Relaxed structures from a DFT study of the hcp Ru(0001) / 3 atomic planes of O-terminated rutile RuO2(100) / hcp Ru(0001) junction

They can include metastable forms and reference structures, such as a clean host or a free molecule. Learned potentials proposed many of the starting structures, and made any amorphous part.

The stack (O10Ru124), relaxed in r2SCAN under constraints:
134
Lattice="4.6161 0 0 0 15.9942 0 0 0 35" pbc="T T F"
Ru 1.539 0 6.5
Ru 3.847 1.333 6.5
Ru 1.539 2.666 6.5
Ru 3.847 3.999 6.5
Ru 1.539 5.331 6.5
Ru 3.847 6.664 6.5
Ru 1.539 7.997 6.5
Ru 3.847 9.33 6.5
Ru 1.539 10.663 6.5
Ru 3.847 11.996 6.5
Ru 1.539 13.329 6.5
Ru 3.847 14.661 6.5
Ru 0 0 8.648
Ru 2.308 1.333 8.648
Ru 0 2.666 8.648
Ru 2.308 3.999 8.648
Ru 0 5.331 8.648
Ru 2.308 6.664 8.648
Ru 0 7.997 8.648
Ru 2.308 9.33 8.648
Ru 0 10.663 8.648
Ru 2.308 11.996 8.648
Ru 0 13.329 8.648
Ru 2.308 14.661 8.648
Ru 3.843 4.008 10.747
Ru 1.538 13.314 10.748
Ru 3.855 1.335 10.777
Ru 1.541 2.683 10.763
Ru 1.535 5.35 10.773
Ru 3.842 6.677 10.785
Ru 1.536 8.002 10.8
Ru 3.844 9.328 10.808
Ru 1.536 10.655 10.794
Ru 3.839 11.981 10.801
Ru 3.846 14.643 10.777
Ru 1.547 15.986 10.779
Ru 2.304 1.327 12.872
Ru 0.009 2.692 12.909
Ru 2.331 4.022 12.89
Ru 0.007 5.338 12.93
Ru 0.025 13.312 12.891
Ru 2.314 14.627 12.92
Ru 4.614 15.986 12.887
Ru 2.314 6.676 13.01
Ru 4.614 8.005 12.997
Ru 2.313 9.342 12.974
Ru 4.615 10.67 13.009
Ru 2.316 11.995 12.999
Ru 1.51 2.602 15.007
Ru 3.817 3.912 15.035
Ru 3.812 14.696 15.031
Ru 1.664 0.07 15.098
Ru 3.971 1.256 15.09
Ru 1.549 5.314 15.136
Ru 1.551 13.359 15.071
Ru 3.839 6.671 15.17
Ru 1.54 8.024 15.163
Ru 3.825 9.348 15.155
Ru 1.552 10.69 15.198
Ru 3.818 12.038 15.194
O 2.289 3.834 16.288
O 4.607 5.209 16.305
O 0.051 13.458 16.33
O 0.818 1.344 16.382
O 3.136 15.972 16.389
Ru 2.235 6.775 17.289
Ru 4.603 8.066 17.323
Ru 4.568 10.668 17.35
Ru 2.264 9.347 17.351
Ru 2.263 12.079 17.385
O 2.43 13.983 18.082
O 3.01 5.195 18.206
O 4.574 2.695 18.351
O 2.276 1.32 18.502
O 0.041 15.823 18.583
Ru 3.828 6.596 19.501
Ru 1.477 7.977 19.513
Ru 3.789 9.267 19.523
Ru 1.486 10.64 19.52
Ru 3.765 14.52 19.513
Ru 3.835 1.252 19.556
Ru 1.512 2.614 19.597
Ru 3.848 3.96 19.639
Ru 1.552 5.297 19.594
Ru 3.8 11.942 19.581
Ru 1.443 13.216 19.598
Ru 2.267 1.259 21.73
Ru 4.594 2.591 21.728
Ru 2.277 3.934 21.711
Ru 4.58 5.293 21.727
Ru 2.267 6.622 21.684
Ru 4.576 7.96 21.689
Ru 2.263 9.279 21.675
Ru 4.559 10.612 21.689
Ru 2.25 11.949 21.701
Ru 4.559 13.297 21.678
Ru 2.263 14.647 21.709
Ru 4.593 15.941 21.727
Ru 3.807 6.624 23.841
Ru 1.494 7.954 23.848
Ru 1.49 10.611 23.837
Ru 1.489 13.281 23.846
Ru 3.797 1.274 23.867
Ru 1.501 2.615 23.886
Ru 3.807 3.943 23.876
Ru 1.5 5.284 23.867
Ru 3.799 9.28 23.855
Ru 3.804 11.949 23.855
Ru 3.796 14.612 23.868
Ru 1.489 15.938 23.862
Ru 2.265 1.283 25.994
Ru 4.573 2.616 25.994
Ru 2.265 3.949 25.994
Ru 4.573 5.282 25.994
Ru 2.265 6.615 25.994
Ru 4.573 7.948 25.994
Ru 2.265 9.281 25.994
Ru 4.573 10.613 25.994
Ru 2.265 11.946 25.994
Ru 4.573 13.279 25.994
Ru 2.265 14.612 25.994
Ru 4.573 15.945 25.994
Ru 3.804 1.283 28.142
Ru 1.496 2.616 28.142
Ru 3.804 3.949 28.142
Ru 1.496 5.282 28.142
Ru 3.804 6.615 28.142
Ru 1.496 7.948 28.142
Ru 3.804 9.281 28.142
Ru 1.496 10.613 28.142
Ru 3.804 11.946 28.142
Ru 1.496 13.279 28.142
Ru 3.804 14.612 28.142
Ru 1.496 15.945 28.142

One of the parted halves (O10Ru65), relaxed in r2SCAN with the first 24 atoms held:
75
Lattice="4.6161 0 0 0 15.9942 0 0 0 35" pbc="T T F"
Ru 1.539 0 6.5
Ru 3.847 1.333 6.5
Ru 1.539 2.666 6.5
Ru 3.847 3.999 6.5
Ru 1.539 5.331 6.5
Ru 3.847 6.664 6.5
Ru 1.539 7.997 6.5
Ru 3.847 9.33 6.5
Ru 1.539 10.663 6.5
Ru 3.847 11.996 6.5
Ru 1.539 13.329 6.5
Ru 3.847 14.661 6.5
Ru 0 0 8.648
Ru 2.308 1.333 8.648
Ru 0 2.666 8.648
Ru 2.308 3.999 8.648
Ru 0 5.331 8.648
Ru 2.308 6.664 8.648
Ru 0 7.997 8.648
Ru 2.308 9.33 8.648
Ru 0 10.663 8.648
Ru 2.308 11.996 8.648
Ru 0 13.329 8.648
Ru 2.308 14.661 8.648
Ru 1.537 13.323 10.746
Ru 1.546 -0.001 10.798
Ru 3.85 1.342 10.804
Ru 1.539 2.679 10.788
Ru 3.839 4.002 10.771
Ru 1.533 5.336 10.766
Ru 3.838 6.667 10.788
Ru 1.533 7.997 10.774
Ru 3.838 9.328 10.778
Ru 1.536 10.661 10.77
Ru 3.837 11.991 10.784
Ru 3.84 14.653 10.782
Ru 4.608 0 12.921
Ru 2.297 1.336 12.935
Ru 0.004 5.314 12.931
Ru 4.607 7.985 12.948
Ru 2.307 9.331 12.923
Ru 4.606 10.677 12.946
Ru 0.018 13.326 12.883
Ru 2.309 14.638 12.948
Ru 0.007 2.682 12.96
Ru 2.33 4.01 12.958
Ru 2.316 6.656 12.987
Ru 2.313 12.009 12.976
Ru 3.962 1.249 15.124
Ru 3.8 3.917 15.101
Ru 1.567 5.321 15.081
Ru 3.82 6.668 15.142
Ru 1.547 8.018 15.076
Ru 3.826 9.335 15.08
Ru 1.547 10.656 15.063
Ru 3.821 12.023 15.14
Ru 1.544 13.342 15.093
Ru 3.817 14.685 15.061
Ru 1.653 0.031 15.152
Ru 1.562 2.645 15.158
O 0.03 5.235 16.293
O 0.023 13.421 16.341
O 0.806 1.346 16.432
O 3.134 15.949 16.439
O 2.56 3.495 16.773
Ru 4.606 10.585 17.141
Ru 4.598 8.116 17.151
Ru 2.332 9.359 17.162
Ru 2.345 6.805 17.291
Ru 2.346 11.926 17.282
O 2.7 3.158 18.027
O 3.645 1.619 18.56
O 2.156 12.907 18.626
O 2.048 5.88 18.656
O 3.62 1.616 19.76

One of the parted halves (O10Ru65, net moment 1.3 μB), relaxed in r2SCAN with the first 24 atoms held:
75
Lattice="4.6161 0 0 0 15.9942 0 0 0 35" pbc="T T F"
Ru 1.539 0 6.5
Ru 3.847 1.333 6.5
Ru 1.539 2.666 6.5
Ru 3.847 3.999 6.5
Ru 1.539 5.331 6.5
Ru 3.847 6.664 6.5
Ru 1.539 7.997 6.5
Ru 3.847 9.33 6.5
Ru 1.539 10.663 6.5
Ru 3.847 11.996 6.5
Ru 1.539 13.329 6.5
Ru 3.847 14.661 6.5
Ru 0 0 8.648
Ru 2.308 1.333 8.648
Ru 0 2.666 8.648
Ru 2.308 3.999 8.648
Ru 0 5.331 8.648
Ru 2.308 6.664 8.648
Ru 0 7.997 8.648
Ru 2.308 9.33 8.648
Ru 0 10.663 8.648
Ru 2.308 11.996 8.648
Ru 0 13.329 8.648
Ru 2.308 14.661 8.648
Ru 1.537 13.324 10.747
Ru 3.848 1.34 10.805
Ru 1.539 2.679 10.788
Ru 3.838 4.001 10.771
Ru 1.535 5.336 10.763
Ru 3.837 6.668 10.785
Ru 1.533 7.998 10.773
Ru 3.838 9.329 10.778
Ru 1.536 10.662 10.77
Ru 3.837 11.991 10.787
Ru 3.839 14.652 10.785
Ru 1.546 15.991 10.8
Ru 4.609 0.001 12.926
Ru 2.297 1.335 12.937
Ru 0.001 2.683 12.949
Ru 0.003 5.316 12.913
Ru 4.607 7.985 12.945
Ru 2.307 9.331 12.922
Ru 4.607 10.676 12.948
Ru 0.018 13.327 12.887
Ru 2.329 4.012 12.958
Ru 2.318 6.656 12.983
Ru 2.313 12.01 12.98
Ru 2.308 14.638 12.954
Ru 3.965 1.246 15.124
Ru 3.792 3.92 15.102
Ru 1.561 5.32 15.074
Ru 3.82 6.66 15.14
Ru 1.546 8.015 15.071
Ru 3.827 9.329 15.079
Ru 1.547 10.651 15.066
Ru 3.822 12.017 15.143
Ru 1.546 13.339 15.099
Ru 3.817 14.685 15.07
Ru 1.658 0.037 15.163
Ru 1.572 2.66 15.159
O 0.033 5.233 16.299
O 0.023 13.414 16.342
O 0.807 1.363 16.429
O 3.14 15.954 16.446
O 2.653 3.397 16.798
Ru 4.603 8.102 17.147
Ru 4.608 10.572 17.143
Ru 2.333 9.343 17.163
Ru 2.349 6.778 17.286
Ru 2.351 11.911 17.287
O 3.063 2.719 17.804
O 2.107 5.812 18.631
O 2.17 12.875 18.642
O 0.427 15.373 18.765
O 4.5 0.311 19.302

One of the parted halves (Ru60), relaxed in r2SCAN with the first 24 atoms held:
60
Lattice="4.6161 0 0 0 15.9942 0 0 0 35" pbc="T T F"
Ru 2.263 1.245 26.043
Ru 4.572 2.578 26.043
Ru 2.263 3.911 26.043
Ru 4.572 5.244 26.043
Ru 2.263 6.577 26.043
Ru 4.572 7.91 26.043
Ru 2.263 9.242 26.043
Ru 4.572 10.575 26.043
Ru 2.263 11.908 26.043
Ru 4.572 13.241 26.043
Ru 2.263 14.574 26.043
Ru 4.572 15.907 26.043
Ru 3.802 1.245 28.191
Ru 1.494 2.578 28.191
Ru 3.802 3.911 28.191
Ru 1.494 5.244 28.191
Ru 3.802 6.577 28.191
Ru 1.494 7.91 28.191
Ru 3.802 9.242 28.191
Ru 1.494 10.575 28.191
Ru 3.802 11.908 28.191
Ru 1.494 13.241 28.191
Ru 3.802 14.574 28.191
Ru 1.494 15.907 28.191
Ru 3.801 1.242 19.662
Ru 1.494 2.575 19.661
Ru 3.802 3.908 19.662
Ru 1.493 5.24 19.662
Ru 3.801 6.574 19.661
Ru 1.494 7.906 19.662
Ru 3.801 9.239 19.661
Ru 1.494 10.572 19.662
Ru 3.801 11.904 19.661
Ru 1.494 13.239 19.662
Ru 3.802 14.569 19.662
Ru 1.493 15.903 19.662
Ru 2.263 1.245 21.736
Ru 4.571 2.578 21.735
Ru 2.263 3.911 21.736
Ru 4.571 5.243 21.736
Ru 2.263 6.576 21.736
Ru 4.571 7.909 21.736
Ru 2.263 9.242 21.735
Ru 4.571 10.575 21.736
Ru 2.263 11.908 21.735
Ru 4.571 13.24 21.736
Ru 2.263 14.573 21.736
Ru 4.571 15.906 21.735
Ru 3.8 1.245 23.897
Ru 1.491 2.578 23.897
Ru 3.8 3.911 23.897
Ru 1.491 5.244 23.897
Ru 3.799 6.576 23.898
Ru 1.491 7.91 23.897
Ru 3.799 9.242 23.897
Ru 1.491 10.575 23.897
Ru 3.799 11.908 23.897
Ru 1.491 13.241 23.897
Ru 3.799 14.574 23.897
Ru 1.491 15.907 23.897
